Relaxed surfaces of Hf7ZrO16 (I-4m2)

Miller indices refer to the conventional cell with roughly a = 7.2 Å, c = 10.5 Å. A slab's termination, or an adsorbate's site, needn't be the most stable one. Unless it was free, the lattice is the bulk crystal's, which may come from another functional.

A (001) slab (14 Hf, 32 O and 2 Zr atoms), relaxed in r2SCAN with the first 16 atoms held:
48
Lattice="7.1596 0 0 0 7.1596 0 0 0 24.8565" pbc="T T F"
O 2.451 0.002 6.257
O 6.005 0.002 6.257
O 1.812 3.575 6.293
O 5.396 3.574 6.291
Zr 0.682 0 7.161
Hf 4.261 0 7.188
Hf 3.562 3.58 7.218
Hf 7.139 3.58 7.221
O 0.376 1.796 8.105
O 3.96 1.793 8.096
O 0.378 5.363 8.105
O 3.962 5.366 8.095
O 1.993 0 8.938
O 5.557 0 8.936
O 2.208 3.579 8.958
O 5.777 3.579 8.956
Hf 1.816 1.793 9.872
Hf 5.399 1.794 9.873
Hf 1.797 5.367 9.877
Hf 5.379 5.365 9.88
O 0.048 1.784 10.844
O 3.629 1.763 10.84
O 0.029 5.374 10.833
O 3.608 5.4 10.832
O 1.779 3.583 11.509
O 5.36 3.589 11.524
O 1.797 7.153 11.537
O 5.395 7.151 11.524
Hf 0.032 0.009 12.499
Hf 3.623 0.006 12.469
Hf 0.016 3.567 12.482
Zr 3.583 3.566 12.506
O 3.191 1.768 13.412
O 6.771 1.798 13.409
O 3.428 5.383 13.418
O 7.012 5.359 13.41
O 1.392 0.003 14.312
O 5.02 0.003 14.284
O 1.448 3.573 14.27
O 5 3.579 14.308
Hf 1.819 1.788 15.166
Hf 5.401 1.79 15.167
Hf 1.102 5.361 15.193
Hf 4.683 5.376 15.197
O 3.569 1.782 16.087
O 7.151 1.82 16.09
O 2.925 5.365 16.102
O 6.508 5.369 16.103

A (001) slab with H2O added as an adsorbate (2 H, 14 Hf, 33 O and 2 Zr atoms), relaxed in r2SCAN with the first 16 atoms held:
51
Lattice="7.1596 0 0 0 7.1596 0 0 0 24.8565" pbc="T T F"
O 3.565 1.793 6.281
O 7.146 1.8 6.279
O 2.94 5.372 6.259
O 6.523 5.374 6.257
Hf 1.817 1.789 7.206
Hf 5.399 1.79 7.205
Hf 1.118 5.37 7.17
Hf 4.7 5.374 7.167
O 1.414 0.002 8.085
O 5.012 0.002 8.088
O 1.433 3.579 8.092
O 5.014 3.584 8.076
O 3.179 1.78 8.942
O 6.758 1.793 8.946
O 3.406 5.379 8.921
O 6.986 5.368 8.927
Hf 7.084 0.032 9.815
Zr 3.493 3.598 9.821
Hf 3.541 0.009 9.905
Hf 7.122 3.585 9.899
O 1.683 0.03 10.735
O 5.267 3.636 10.723
O 1.737 3.336 10.893
O 5.341 6.901 10.877
O 7.021 1.653 11.503
O 3.412 5.252 11.523
O 3.609 1.467 11.61
O 0.012 5.034 11.652
Hf 1.679 1.489 12.395
Hf 5.24 5.065 12.394
Hf 5.356 1.379 12.633
Hf 1.749 4.956 12.668
O 5.282 3.295 13.323
O 1.728 6.886 13.373
O 2.058 3.144 13.536
O 5.618 6.727 13.55
O 0.112 1.547 14.174
O 3.699 5.113 14.209
O 3.982 1.37 14.382
O 0.43 4.952 14.468
Hf 3.921 3.266 15.087
Zr 0.397 6.867 15.134
Hf 4.041 6.781 15.265
Hf 0.418 3.155 15.36
O 5.658 3.357 16.04
O 2.192 6.865 16.097
O 2.244 3.228 16.187
O 5.768 6.803 16.233
O 0.314 1.498 16.984
H 6.674 0.971 17.208
H 1.124 1.104 17.342

A (001) slab with H2O added as an adsorbate (2 H, 14 Hf, 33 O and 2 Zr atoms), relaxed in r2SCAN with the first 16 atoms held:
51
Lattice="7.1596 0 0 0 7.1596 0 0 0 24.8565" pbc="T T F"
O 2.451 0.002 6.257
O 6.005 0.002 6.257
O 1.812 3.575 6.293
O 5.396 3.574 6.291
Zr 0.682 0 7.161
Hf 4.261 0 7.188
Hf 3.562 3.58 7.218
Hf 7.139 3.58 7.221
O 0.376 1.796 8.105
O 3.96 1.793 8.096
O 0.378 5.363 8.105
O 3.962 5.366 8.095
O 1.993 0 8.938
O 5.557 0 8.936
O 2.208 3.579 8.958
O 5.777 3.579 8.956
Hf 1.868 1.818 9.829
Hf 5.442 5.389 9.834
Hf 5.416 1.8 9.907
Hf 1.827 5.375 9.913
O 0.109 1.809 10.747
O 3.688 5.386 10.76
O 3.618 1.542 10.878
O 0.038 5.147 10.89
O 1.918 3.455 11.527
O 5.517 7.035 11.508
O 5.356 3.262 11.634
O 1.784 6.832 11.635
Hf 0.108 3.276 12.419
Hf 3.702 6.881 12.404
Hf 0.028 6.762 12.637
Zr 3.603 3.193 12.662
O 0.071 1.512 13.351
O 3.655 5.119 13.397
O 3.315 1.377 13.54
O 6.906 4.956 13.553
O 1.66 3.335 14.215
O 5.253 6.929 14.193
O 1.395 6.752 14.393
O 4.964 3.185 14.483
Hf 1.473 1.484 15.099
Hf 4.959 5.095 15.134
Hf 1.323 5.002 15.277
Hf 4.985 1.389 15.372
O 6.902 1.579 16.062
O 3.178 5.076 16.091
O 3.154 1.459 16.196
O 6.745 5.018 16.233
O 5.064 6.865 16.976
H 5.862 6.341 17.219
H 4.263 6.54 17.413

A (001) slab with H2O added as an adsorbate (2 H, 14 Hf, 33 O and 2 Zr atoms), relaxed in r2SCAN with the first 16 atoms held:
51
Lattice="7.1596 0 0 0 7.1596 0 0 0 24.8565" pbc="T T F"
O 3.565 1.793 6.281
O 7.146 1.8 6.279
O 2.94 5.372 6.259
O 6.523 5.374 6.257
Hf 1.817 1.789 7.206
Hf 5.399 1.79 7.205
Hf 1.118 5.37 7.17
Hf 4.7 5.374 7.167
O 1.414 0.002 8.085
O 5.012 0.002 8.088
O 1.433 3.579 8.092
O 5.014 3.584 8.076
O 3.179 1.78 8.942
O 6.758 1.793 8.946
O 3.406 5.379 8.921
O 6.986 5.368 8.927
Hf 3.507 0.028 9.826
Hf 7.075 3.602 9.821
Hf 7.117 0.011 9.898
Zr 3.536 3.581 9.898
O 5.264 0.027 10.741
O 1.672 3.629 10.733
O 5.334 3.337 10.888
O 1.758 6.899 10.873
O 3.445 1.654 11.507
O 6.989 5.251 11.524
O 0.03 1.455 11.616
O 3.591 5.04 11.655
Hf 5.264 1.49 12.399
Hf 1.659 5.075 12.395
Hf 1.779 1.385 12.639
Hf 5.328 4.96 12.673
O 1.691 3.302 13.323
O 5.287 6.89 13.387
O 5.626 3.147 13.539
O 2.079 6.733 13.545
O 3.674 1.556 14.185
O 0.107 5.126 14.206
O 0.39 1.373 14.377
O 3.995 4.951 14.475
Hf 0.349 3.273 15.082
Hf 3.889 6.863 15.091
Zr 0.374 6.793 15.305
Hf 4.004 3.156 15.378
O 2.074 3.366 16.042
O 5.661 6.9 16.109
O 5.841 3.252 16.186
O 2.153 6.817 16.22
O 3.901 1.543 17.021
H 3.098 1.021 17.221
H 4.709 1.03 17.224

A (001) slab with H2O added as an adsorbate (2 H, 14 Hf, 33 O and 2 Zr atoms), relaxed in r2SCAN with the first 16 atoms held:
51
Lattice="7.1596 0 0 0 7.1596 0 0 0 24.8565" pbc="T T F"
O 3.565 1.793 6.281
O 7.146 1.8 6.279
O 2.94 5.372 6.259
O 6.523 5.374 6.257
Hf 1.817 1.789 7.206
Hf 5.399 1.79 7.205
Hf 1.118 5.37 7.17
Hf 4.7 5.374 7.167
O 1.414 0.002 8.085
O 5.012 0.002 8.088
O 1.433 3.579 8.092
O 5.014 3.584 8.076
O 3.179 1.78 8.942
O 6.758 1.793 8.946
O 3.406 5.379 8.921
O 6.986 5.368 8.927
Hf 3.501 0.025 9.846
Hf 7.093 3.599 9.823
Hf 7.108 0.003 9.892
Zr 3.52 3.583 9.893
O 5.261 0.046 10.808
O 5.324 3.332 10.833
O 1.672 3.637 10.802
O 1.734 6.872 10.802
O 3.402 1.688 11.514
O 6.989 5.294 11.453
O 3.607 5.144 11.629
O 0.05 1.537 11.655
Hf 5.251 1.638 12.359
Hf 1.654 5.238 12.365
Hf 5.357 5.163 12.63
Hf 1.753 1.635 12.747
O 5.524 3.322 13.443
O 1.802 3.528 13.464
O 2.119 6.902 13.468
O 5.495 7.084 13.497
O 3.682 1.684 14.143
O 0.1 5.262 14.078
O 4.06 5.165 14.411
O 0.508 1.607 14.575
Hf 3.725 7.027 15.008
Hf 4.14 3.349 15.218
Hf 0.55 3.585 15.298
Zr 7.077 6.932 15.255
O 5.328 0.029 16.147
O 5.842 3.24 16.147
O 2.363 3.447 16.133
O 2.04 7.003 16.197
O 0.241 5.313 16.68
H 1.929 6.401 16.946
H 6.616 5.076 17.186

A (001) slab with H2O added as an adsorbate (2 H, 14 Hf, 33 O and 2 Zr atoms), relaxed in r2SCAN with the first 16 atoms held:
51
Lattice="7.1596 0 0 0 7.1596 0 0 0 24.8565" pbc="T T F"
O 2.451 0.002 6.257
O 6.005 0.002 6.257
O 1.812 3.575 6.293
O 5.396 3.574 6.291
Zr 0.682 0 7.161
Hf 4.261 0 7.188
Hf 3.562 3.58 7.218
Hf 7.139 3.58 7.221
O 0.376 1.796 8.105
O 3.96 1.793 8.096
O 0.378 5.363 8.105
O 3.962 5.366 8.095
O 1.993 0 8.938
O 5.557 0 8.936
O 2.208 3.579 8.958
O 5.777 3.579 8.956
Hf 1.836 1.817 9.829
Hf 5.413 1.797 9.907
Hf 1.825 5.369 9.907
Hf 5.435 5.384 9.852
O 3.606 1.546 10.829
O 0.093 1.831 10.805
O 0.047 5.144 10.829
O 3.679 5.404 10.832
O 1.896 3.508 11.455
O 5.532 7.091 11.509
O 5.322 3.359 11.594
O 1.752 6.922 11.668
Hf 0.093 3.446 12.385
Hf 3.693 7.032 12.375
Zr 3.56 3.405 12.606
Hf 0.033 6.999 12.727
O 3.401 1.56 13.446
O 7.128 1.732 13.463
O 6.781 5.127 13.45
O 3.409 5.314 13.52
O 1.638 3.496 14.081
O 5.234 7.066 14.143
O 4.899 3.393 14.397
O 1.271 6.972 14.573
Hf 5.207 5.252 15.018
Hf 4.801 1.581 15.213
Hf 1.228 1.795 15.291
Hf 1.862 5.145 15.253
O 3.1 1.462 16.141
O 6.578 1.662 16.132
O 3.605 5.401 16.149
O 6.927 5.233 16.173
O 1.547 3.542 16.666
H 7.032 4.631 16.924
H 2.323 3.306 17.185

A (001) slab (14 Hf, 32 O and 2 Zr atoms), relaxed in r2SCAN with the first 16 atoms held:
48
Lattice="7.1596 0 0 0 7.1596 0 0 0 24.8565" pbc="T T F"
O 3.565 1.793 6.281
O 7.146 1.8 6.279
O 2.94 5.372 6.259
O 6.523 5.374 6.257
Hf 1.817 1.789 7.206
Hf 5.399 1.79 7.205
Hf 1.118 5.37 7.17
Hf 4.7 5.374 7.167
O 1.414 0.002 8.085
O 5.012 0.002 8.088
O 1.433 3.579 8.092
O 5.014 3.584 8.076
O 3.179 1.78 8.942
O 6.758 1.793 8.946
O 3.406 5.379 8.921
O 6.986 5.368 8.927
Hf 3.561 0.005 9.87
Hf 7.139 0.006 9.862
Zr 3.566 3.575 9.865
Hf 7.149 3.576 9.864
O 1.75 3.592 10.831
O 5.347 3.587 10.825
O 1.748 7.144 10.834
O 5.329 7.151 10.834
O 0.011 1.774 11.515
O 3.588 1.776 11.515
O 3.572 5.36 11.525
O 7.147 5.361 11.523
Hf 1.777 1.742 12.484
Hf 5.356 1.743 12.479
Hf 5.339 5.35 12.482
Hf 1.756 5.35 12.474
O 5.547 3.547 13.398
O 1.968 3.551 13.395
O 2.197 7.127 13.402
O 5.747 7.13 13.405
O 0.407 1.758 14.278
O 3.976 1.761 14.279
O 0.401 5.339 14.286
O 3.985 5.335 14.297
Hf 3.594 7.13 15.146
Hf 0.73 3.548 15.182
Hf 4.309 3.545 15.189
Zr 0.013 7.13 15.184
O 2.483 3.545 16.093
O 6.068 3.544 16.093
O 1.856 7.125 16.094
O 5.406 7.132 16.095

A (001) slab with NH3 added as an adsorbate (3 H, 14 Hf, 1 N, 32 O and 2 Zr atoms), relaxed in r2SCAN with the first 16 atoms held:
52
Lattice="7.1596 0 0 0 7.1596 0 0 0 24.8565" pbc="T T F"
O 3.565 1.793 6.281
O 7.146 1.8 6.279
O 2.94 5.372 6.259
O 6.523 5.374 6.257
Hf 1.817 1.789 7.206
Hf 5.399 1.79 7.205
Hf 1.118 5.37 7.17
Hf 4.7 5.374 7.167
O 1.414 0.002 8.085
O 5.012 0.002 8.088
O 1.433 3.579 8.092
O 5.014 3.584 8.076
O 3.179 1.78 8.942
O 6.758 1.793 8.946
O 3.406 5.379 8.921
O 6.986 5.368 8.927
Hf 7.081 0.03 9.819
Zr 3.489 3.599 9.821
Hf 3.537 0.008 9.903
Hf 7.119 3.587 9.9
O 1.681 0.035 10.733
O 5.265 3.633 10.722
O 1.733 3.336 10.897
O 5.336 6.905 10.877
O 7.018 1.65 11.529
O 3.407 5.251 11.521
O 3.604 1.466 11.615
O 0.008 5.042 11.645
Hf 1.681 1.48 12.405
Hf 5.237 5.073 12.389
Hf 5.346 1.384 12.643
Hf 1.745 4.947 12.67
O 5.267 3.302 13.32
O 1.704 6.88 13.371
O 2.041 3.135 13.548
O 5.61 6.731 13.552
O 0.095 1.536 14.244
O 3.675 5.131 14.198
O 3.972 1.38 14.393
O 0.413 4.934 14.451
Hf 3.928 3.29 15.083
Zr 0.34 6.825 15.133
Hf 3.989 6.792 15.274
Hf 0.433 3.149 15.389
O 5.65 3.433 16.041
O 2.125 6.917 16.093
O 2.27 3.323 16.2
O 5.733 6.805 16.226
H 6.644 1.179 17.409
N 0.282 1.814 17.354
H 1.139 1.314 17.581
H 0.14 2.53 18.059

A (001) slab with NH3 added as an adsorbate (3 H, 14 Hf, 1 N, 32 O and 2 Zr atoms), relaxed in r2SCAN with the first 16 atoms held:
52
Lattice="7.1596 0 0 0 7.1596 0 0 0 24.8565" pbc="T T F"
O 2.451 0.002 6.257
O 6.005 0.002 6.257
O 1.812 3.575 6.293
O 5.396 3.574 6.291
Zr 0.682 0 7.161
Hf 4.261 0 7.188
Hf 3.562 3.58 7.218
Hf 7.139 3.58 7.221
O 0.376 1.796 8.105
O 3.96 1.793 8.096
O 0.378 5.363 8.105
O 3.962 5.366 8.095
O 1.993 0 8.938
O 5.557 0 8.936
O 2.208 3.579 8.958
O 5.777 3.579 8.956
Hf 5.454 1.769 9.832
Hf 1.865 5.342 9.828
Hf 1.834 1.783 9.912
Hf 5.417 5.361 9.908
O 3.697 1.764 10.747
O 0.111 5.348 10.75
O 0.045 2.016 10.886
O 3.613 5.62 10.881
O 5.535 0.118 11.524
O 1.911 3.7 11.535
O 1.791 0.339 11.65
O 5.356 3.91 11.615
Hf 3.713 0.287 12.407
Hf 0.099 3.878 12.419
Zr 3.603 3.961 12.642
Hf 0.045 0.416 12.664
O 3.678 2.05 13.358
O 0.123 5.646 13.371
O 6.85 2.216 13.521
O 3.319 5.783 13.562
O 5.277 0.207 14.205
O 1.669 3.809 14.284
O 5 3.991 14.408
O 1.383 0.439 14.461
Hf 5.096 2.07 15.082
Hf 1.426 5.701 15.11
Hf 4.94 5.726 15.303
Hf 1.452 2.2 15.445
O 3.385 1.919 16.076
O 6.828 5.609 16.09
O 6.745 2.034 16.199
O 3.172 5.7 16.223
N 1.57 3.507 17.417
H 2.334 4.188 17.416
H 0.695 3.982 17.625
H 1.757 2.841 18.16

A (001) slab with NH3 added as an adsorbate (3 H, 14 Hf, 1 N, 32 O and 2 Zr atoms), relaxed in r2SCAN with the first 16 atoms held:
52
Lattice="7.1596 0 0 0 7.1596 0 0 0 24.8565" pbc="T T F"
O 3.565 1.793 6.281
O 7.146 1.8 6.279
O 2.94 5.372 6.259
O 6.523 5.374 6.257
Hf 1.817 1.789 7.206
Hf 5.399 1.79 7.205
Hf 1.118 5.37 7.17
Hf 4.7 5.374 7.167
O 1.414 0.002 8.085
O 5.012 0.002 8.088
O 1.433 3.579 8.092
O 5.014 3.584 8.076
O 3.179 1.78 8.942
O 6.758 1.793 8.946
O 3.406 5.379 8.921
O 6.986 5.368 8.927
Zr 3.502 3.558 9.82
Hf 7.083 7.14 9.841
Hf 3.553 0.003 9.903
Hf 7.112 3.569 9.886
O 5.275 3.533 10.773
O 1.733 3.827 10.846
O 1.697 7.099 10.753
O 5.32 0.256 10.868
O 3.445 1.89 11.477
O 6.972 5.504 11.509
O 0.045 2.028 11.612
O 3.614 5.631 11.654
Hf 5.261 2.02 12.366
Hf 1.662 5.596 12.371
Hf 1.797 2.085 12.631
Hf 5.315 5.625 12.724
O 1.837 0.177 13.402
O 5.379 3.731 13.431
O 1.999 3.915 13.472
O 5.631 0.354 13.563
O 3.715 1.978 14.131
O 0.124 5.553 14.109
O 0.459 2.094 14.387
O 4.084 5.656 14.557
Zr 0.25 0.213 14.996
Hf 0.517 3.898 15.206
Hf 4.096 0.378 15.313
Hf 4.066 3.703 15.284
O 2.059 0.006 16.126
O 5.908 3.879 16.105
O 5.881 0.189 16.191
O 2.207 4.04 16.164
N 3.956 1.978 16.835
H 2.036 6.994 17.071
H 3.108 2.178 17.35
H 4.741 2.027 17.471

A (001) slab with NH3 added as an adsorbate (3 H, 14 Hf, 1 N, 32 O and 2 Zr atoms), relaxed in r2SCAN with the first 16 atoms held:
52
Lattice="7.1596 0 0 0 7.1596 0 0 0 24.8565" pbc="T T F"
O 3.565 1.793 6.281
O 7.146 1.8 6.279
O 2.94 5.372 6.259
O 6.523 5.374 6.257
Hf 1.817 1.789 7.206
Hf 5.399 1.79 7.205
Hf 1.118 5.37 7.17
Hf 4.7 5.374 7.167
O 1.414 0.002 8.085
O 5.012 0.002 8.088
O 1.433 3.579 8.092
O 5.014 3.584 8.076
O 3.179 1.78 8.942
O 6.758 1.793 8.946
O 3.406 5.379 8.921
O 6.986 5.368 8.927
Hf 3.507 0.027 9.828
Hf 7.075 3.602 9.821
Hf 7.116 0.01 9.895
Zr 3.538 3.583 9.898
O 5.265 0.033 10.741
O 1.672 3.625 10.733
O 5.334 3.341 10.892
O 1.756 6.905 10.871
O 3.447 1.654 11.53
O 6.988 5.253 11.519
O 0.027 1.455 11.619
O 3.59 5.048 11.646
Hf 5.27 1.481 12.409
Hf 1.659 5.08 12.389
Hf 1.772 1.389 12.644
Hf 5.326 4.951 12.671
O 1.683 3.307 13.319
O 5.274 6.884 13.386
O 5.615 3.14 13.548
O 2.078 6.736 13.537
O 0.093 5.141 14.192
O 3.662 1.547 14.253
O 0.381 1.382 14.385
O 3.98 4.932 14.452
Hf 0.357 3.296 15.077
Hf 3.841 6.824 15.087
Zr 0.324 6.804 15.308
Hf 4.015 3.154 15.4
O 2.068 3.441 16.041
O 5.601 6.928 16.102
O 5.863 3.334 16.197
O 2.116 6.829 16.21
H 3.046 1.262 17.45
N 3.881 1.841 17.371
H 4.707 1.259 17.499
H 3.857 2.523 18.122

A (001) slab with NH3 added as an adsorbate (3 H, 14 Hf, 1 N, 32 O and 2 Zr atoms), relaxed in r2SCAN with the first 16 atoms held:
52
Lattice="7.1596 0 0 0 7.1596 0 0 0 24.8565" pbc="T T F"
O 3.565 1.793 6.281
O 7.146 1.8 6.279
O 2.94 5.372 6.259
O 6.523 5.374 6.257
Hf 1.817 1.789 7.206
Hf 5.399 1.79 7.205
Hf 1.118 5.37 7.17
Hf 4.7 5.374 7.167
O 1.414 0.002 8.085
O 5.012 0.002 8.088
O 1.433 3.579 8.092
O 5.014 3.584 8.076
O 3.179 1.78 8.942
O 6.758 1.793 8.946
O 3.406 5.379 8.921
O 6.986 5.368 8.927
Hf 7.084 0.029 9.818
Zr 3.492 3.597 9.821
Hf 3.539 0.008 9.903
Hf 7.123 3.586 9.9
O 1.683 0.039 10.735
O 5.267 3.638 10.722
O 1.736 3.341 10.896
O 5.338 6.91 10.876
O 7.021 1.658 11.527
O 3.41 5.26 11.521
O 3.606 1.474 11.612
O 0.011 5.05 11.643
Hf 1.684 1.485 12.405
Hf 5.24 5.078 12.387
Hf 5.348 1.39 12.641
Hf 1.747 4.954 12.669
O 5.268 3.307 13.32
O 1.709 6.885 13.375
O 2.037 3.141 13.549
O 5.613 6.738 13.549
O 0.094 1.54 14.24
O 3.675 5.135 14.198
O 3.964 1.385 14.386
O 0.408 4.939 14.449
Hf 3.931 3.294 15.082
Zr 0.323 6.828 15.127
Hf 3.973 6.8 15.271
Hf 0.434 3.152 15.386
O 5.653 3.434 16.037
O 2.113 6.916 16.095
O 2.272 3.325 16.198
O 5.719 6.818 16.221
N 0.301 1.803 17.344
H 6.642 1.199 17.428
H 1.147 1.259 17.507
H 0.24 2.503 18.076

A (001) slab (14 Hf, 32 O and 2 Zr atoms), relaxed in r2SCAN with the first 16 atoms held:
48
Lattice="7.1596 0 0 0 7.1596 0 0 0 24.8565" pbc="T T F"
O 3.565 1.793 6.281
O 7.146 1.8 6.279
O 2.94 5.372 6.259
O 6.523 5.374 6.257
Hf 1.817 1.789 7.206
Hf 5.399 1.79 7.205
Hf 1.118 5.37 7.17
Hf 4.7 5.374 7.167
O 1.414 0.002 8.085
O 5.012 0.002 8.088
O 1.433 3.579 8.092
O 5.014 3.584 8.076
O 3.179 1.78 8.942
O 6.758 1.793 8.946
O 3.406 5.379 8.921
O 6.986 5.368 8.927
Hf 7.113 3.557 9.849
Zr 3.498 3.562 9.86
Hf 3.525 7.147 9.864
Hf 7.069 7.147 9.858
O 5.267 0.366 10.784
O 5.303 3.547 10.775
O 1.702 3.95 10.784
O 1.698 7.108 10.762
O 0.074 1.996 11.577
O 3.374 2.016 11.62
O 3.633 5.596 11.599
O 6.933 5.622 11.608
Hf 5.307 1.964 12.309
Hf 1.703 5.553 12.304
Hf 1.718 1.983 12.804
Hf 5.282 5.559 12.807
O 1.848 0.043 13.472
O 5.389 0.33 13.491
O 5.146 3.617 13.471
O 1.567 3.914 13.481
O 0.175 1.992 14.422
O 3.76 5.534 14.445
O 6.811 5.565 14.446
O 3.226 1.966 14.453
Hf 3.117 0.125 15.273
Zr 6.693 0.248 15.31
Hf 3.886 3.702 15.285
Hf 0.308 3.823 15.279
O 1.37 0.052 16.196
O 4.92 0.312 16.203
O 5.649 3.619 16.184
O 2.063 3.904 16.186
